Relaxed structures: Y3Sc3RhSi2

In Y3Sc3RhSi2, a fraction x of the Si atoms was replaced by Pb. Every composition used one cell of 9 atoms with 2 of these sites, and the atoms and the lattice relaxed.

Y3Sc3RhSi2 (P-62m), relaxed in r2SCAN (VASP):
{"group": "P-62m", "cell": {"a": 7.481, "c": 4.201}, "sites": [["Rh", "1a", 0, 0, 0], ["Sc", "3g", 0, 0.7579, 0.5], ["Si", "2d", "1/3", "2/3", 0.5], ["Y", "3f", 0, 0.4145, 0]]}

Y3Sc3RhSi2 (P-62m), relaxed in optPBE-vdW (VASP):
{"group": "P-62m", "cell": {"a": 7.475, "c": 4.202}, "sites": [["Rh", "1a", 0, 0, 0], ["Sc", "3g", 0, 0.7568, 0.5], ["Si", "2d", "1/3", "2/3", 0.5], ["Y", "3f", 0, 0.4147, 0]]}

Y3Sc3RhPbSi (P-6), relaxed in PBEsol (Quantum ESPRESSO):
{"group": "P-6", "cell": {"a": 7.611, "c": 4.15}, "sites": [["Pb", "1b", 0, 0, 0.5], ["Rh", "1e", "2/3", "1/3", 0], ["Sc", "3k", 0.4346, 0.3409, 0.5], ["Si", "1d", "1/3", "2/3", 0.5], ["Y", "3j", 0.0853, 0.352, 0]]}

Y3Sc3RhPbSi (P-6), relaxed in optPBE-vdW (VASP):
{"group": "P-6", "cell": {"a": 7.709, "c": 4.212}, "sites": [["Pb", "1b", 0, 0, 0.5], ["Rh", "1e", "2/3", "1/3", 0], ["Sc", "3k", 0.4343, 0.3408, 0.5], ["Si", "1d", "1/3", "2/3", 0.5], ["Y", "3j", 0.0851, 0.3527, 0]]}

Y3Sc3RhPb2 (P-62m), relaxed in PBEsol (Quantum ESPRESSO):
{"group": "P-62m", "cell": {"a": 7.803, "c": 4.2}, "sites": [["Pb", "2d", "1/3", "2/3", 0.5], ["Rh", "1a", 0, 0, 0], ["Sc", "3g", 0, 0.7711, 0.5], ["Y", "3f", 0, 0.4005, 0]]}

Y3Sc3RhPb2 (P-62m), relaxed in optPBE-vdW (VASP):
{"group": "P-62m", "cell": {"a": 7.91, "c": 4.265}, "sites": [["Pb", "2d", "1/3", "2/3", 0.5], ["Rh", "1a", 0, 0, 0], ["Sc", "3g", 0, 0.7714, 0.5], ["Y", "3f", 0, 0.3997, 0]]}
